Relaxed structures from a DFT study of the aqueous equilibrium [TaO(OH)3(H2O)2] + HSO4⁻ + H⁺ ⇌ [Ta(SO4)(OH)3(H2O)2] + H2O; ligand, in any protonation state: sulfate

They can include metastable forms and fragments. Learned potentials proposed many of the starting structures.

A dissolved species (7 H, 9 O, 1 S and 1 Ta atoms, singlet), relaxed in B3LYP-D4 in a continuum of water:
18
pbc="F F F"
Ta 0.294 -0.291 0.038
O -0.095 -2.095 -1.017
S -1.447 -1.76 -1.691
O -1.545 -0.34 -1.127
O -2.499 -2.61 -1.182
O -1.315 -1.753 -3.131
O 1.568 0.932 1.446
O 1.806 -1.457 0.409
O 1.125 0.716 -1.374
O -0.752 1.72 0.26
O -0.741 -0.669 1.607
H 2.068 1.652 1.022
H 1.083 1.336 2.187
H 2.463 -1.099 1.028
H 0.909 1.566 -1.784
H -0.192 2.508 0.154
H -1.277 1.868 1.065
H -1.453 -0.224 2.089

A dissolved species (5 H, 8 O, 1 S and 1 Ta atoms, singlet), relaxed in B3LYP-D4 in a continuum of water:
15
pbc="F F F"
Ta 0.312 0.689 0.194
O -0.901 0.203 -1.467
S -1.955 -0.689 -0.763
O -3.25 -0.055 -0.769
O -1.306 -0.605 0.643
O -1.916 -2.036 -1.273
O 1.744 1.283 -0.886
O -0.526 2.353 0.5
O 0.998 0.401 1.929
O 1.199 -1.355 -0.288
H 2.149 -1.374 -0.492
H -0.939 2.72 1.298
H 2.338 0.873 -1.534
H 1.039 -2.078 0.342
H 1.016 -0.329 2.565

A dissolved species (7 H, 9 O, 1 S and 1 Ta atoms, singlet), relaxed in B3LYP-D4 in a continuum of water:
18
pbc="F F F"
Ta 0.198 -0.392 -1.015
O 1.347 0.163 0.536
S 1.236 0.738 1.997
O 2.589 0.883 2.488
O 0.439 -0.251 2.738
O 0.522 2.018 1.849
O 1.238 0.507 -2.313
O -0.963 -1.25 0.696
O -1.415 -0.643 -1.98
O 0.96 -2.122 -1.229
O -0.803 1.469 -0.371
H 1.014 0.878 -3.18
H -1.928 -1.137 0.707
H -0.619 -1.009 1.598
H -2.317 -0.304 -1.874
H 0.735 -2.942 -0.762
H -0.46 1.874 0.474
H -1.773 1.519 -0.36

A dissolved species (7 H, 9 O, 1 S and 1 Ta atoms, singlet), relaxed in B3LYP-D4 in a continuum of water:
18
pbc="F F F"
Ta 0.853 0.75 0.154
O 0.576 -1.181 -0.704
S -0.614 -2.075 -0.992
O -0.244 -3.176 -1.834
O -1.578 -1.161 -1.812
O -1.253 -2.422 0.268
O -0.96 0.994 -0.697
O 2.309 0.067 1.166
O 0.598 2.35 1.161
O -0.39 -0.274 1.774
O 1.876 1.368 -1.326
H -1.489 -0.192 -1.427
H -0.822 -1.111 1.483
H -1.661 1.495 -0.252
H 2.498 -0.561 1.877
H -0.149 2.965 1.097
H -1.098 0.281 2.143
H 1.55 1.883 -2.081

A dissolved species (9 H, 10 O, 1 S and 1 Ta atoms, singlet), relaxed in B3LYP-D4 in a continuum of water:
21
pbc="F F F"
Ta -0.14 -0.403 -0.275
O -1.858 0.55 0.169
S -2.43 1.99 0.418
O -2.299 2.728 -0.833
O -3.81 1.791 0.838
O -1.589 2.559 1.495
O -0.396 -2.019 0.729
O 0.107 0.582 1.762
O 1.147 -1.673 -1.708
O 0.778 1.113 -1.003
O 1.98 -0.684 0.612
O -1.268 -0.862 -1.797
H 0.082 -2.414 1.473
H 1.029 0.781 1.99
H -0.424 1.423 1.842
H 1.859 -1.169 -2.14
H 1.577 -2.445 -1.3
H 1.59 1.582 -0.762
H 2.71 -0.375 0.048
H 2.216 -1.589 0.879
H -0.864 -1.466 -2.439

A dissolved species (7 H, 9 O, 1 S and 1 Ta atoms, singlet), relaxed in B3LYP-D4 in a continuum of water:
18
pbc="F F F"
Ta 0.791 -0.482 0.478
O -0.008 0.535 -1.254
S -1.232 0.271 -2.097
O -1.166 -1.075 -2.636
O -1.448 1.323 -3.052
O -2.416 0.344 -1.066
O 2.548 0.155 0.092
O 0.63 1.561 1.36
O -1.14 -0.441 1.003
O 0.708 -2.03 -0.633
O 1.272 -1.361 2.103
H 3.063 0.964 0.23
H 0.222 -2.059 -1.48
H -0.242 1.99 1.413
H 1.275 2.252 1.13
H -1.455 -0.126 1.864
H 0.67 -1.834 2.698
H -2.073 0.013 -0.153

A dissolved species with 12 outer waters (31 H, 21 O, 1 S and 1 Ta atoms, singlet), relaxed in B3LYP-D4 in a continuum of water:
54
pbc="F F F"
Ta 1.066 -0.917 -0.651
O 1.783 -0.782 1.257
S 1.333 -0.411 2.691
O 2.485 -0.586 3.557
O 0.221 -1.318 3.015
O 0.886 0.997 2.627
O 2.321 0.253 -1.39
O -0.537 -1.938 0.483
O -0.288 -0.88 -2.042
O 1.888 -2.539 -1.069
O -0.034 0.901 0.059
H 2.511 1.249 -1.293
H -1.467 -1.766 0.166
H -0.505 -1.844 1.465
H -1.247 -0.953 -1.823
H 1.681 -3.368 -1.611
H 0.268 1.213 0.943
H -1.043 0.944 0.101
O -2.714 -1.155 -0.793
H -3.565 -1.589 -0.95
H -2.895 -0.272 -0.386
O -2.63 3.606 -1.079
H -1.715 3.503 -1.437
H -3.21 3.601 -1.856
O 2.733 2.792 -1.089
H 1.863 3.121 -1.399
H 2.71 2.901 -0.105
O -0.003 3.063 -1.794
H -0.028 2.526 -2.623
H 0.009 2.373 -1.098
O -0.034 -2.726 -4.151
H -0.934 -2.929 -4.449
H -0.144 -2.05 -3.446
O 1.29 -4.535 -2.615
H 0.68 -5.166 -2.203
H 0.736 -4.001 -3.242
O -2.274 -0.787 4.176
H -2.903 -1.379 3.736
H -1.398 -1.038 3.814
O -1.982 1.686 2.958
H -1.012 1.619 2.881
H -2.224 0.851 3.424
O -2.61 1.267 0.342
H -2.512 1.47 1.309
H -2.727 2.129 -0.132
O -0.029 1.245 -3.871
H -0.138 0.467 -3.28
H -0.82 1.247 -4.43
O 2.708 2.949 1.658
H 2.074 2.309 2.044
H 2.444 3.81 2.016
O 3.683 -3.152 3.761
H 2.996 -3.736 4.114
H 3.253 -2.274 3.709

A dissolved species with 12 outer waters (31 H, 21 O, 1 S and 1 Ta atoms, singlet), relaxed in B3LYP-D4 in a continuum of water:
54
pbc="F F F"
Ta -0.901 1.294 -0.66
O 0.436 1.671 0.83
S 0.508 2.15 2.307
O 1.92 2.166 2.662
O -0.267 1.163 3.082
O -0.12 3.476 2.339
O 0.181 2.066 -2.025
O -2.108 0.604 1.097
O -2.556 1.257 -1.61
O -0.389 -0.509 -0.854
O -1.601 3.228 0.077
H -0.253 2.334 -2.881
H -2.537 -0.294 1.008
H -1.626 0.622 1.955
H -3.097 0.413 -1.736
H -0.454 -1.292 -0.212
H -1.225 3.548 0.933
H -2.592 3.383 0.052
O 5.218 -2.856 2.977
H 5.961 -2.736 2.367
H 4.444 -2.455 2.51
O 1.763 -1.474 -2.274
H 0.923 -1.112 -1.906
H 1.562 -1.73 -3.187
O 2.865 1.076 -1.805
H 2.014 1.554 -1.888
H 2.624 0.156 -2.05
O 0.583 -1.535 3.036
H 1.498 -1.542 2.661
H 0.329 -0.59 3.09
O -1.51 2.624 -4.038
H -1.434 2.089 -4.844
H -2.153 2.147 -3.478
O -0.468 -2.543 0.765
H 0.297 -3.045 0.401
H -0.145 -2.185 1.638
O -4.194 3.193 -0.335
H -3.935 2.481 -0.956
H -4.549 3.903 -0.893
O -3.93 -0.964 -1.789
H -3.673 -1.398 -0.941
H -3.604 -1.553 -2.488
O 3.013 -1.757 1.75
H 2.711 -2.321 1.002
H 3.233 -0.873 1.358
O 3.622 0.747 0.846
H 3.316 0.912 -0.079
H 3.048 1.297 1.415
O 1.955 -3.354 -0.29
H 2.346 -4.204 -0.539
H 1.965 -2.793 -1.104
O -3.096 -1.84 0.679
H -3.68 -2.272 1.321
H -2.24 -2.328 0.705
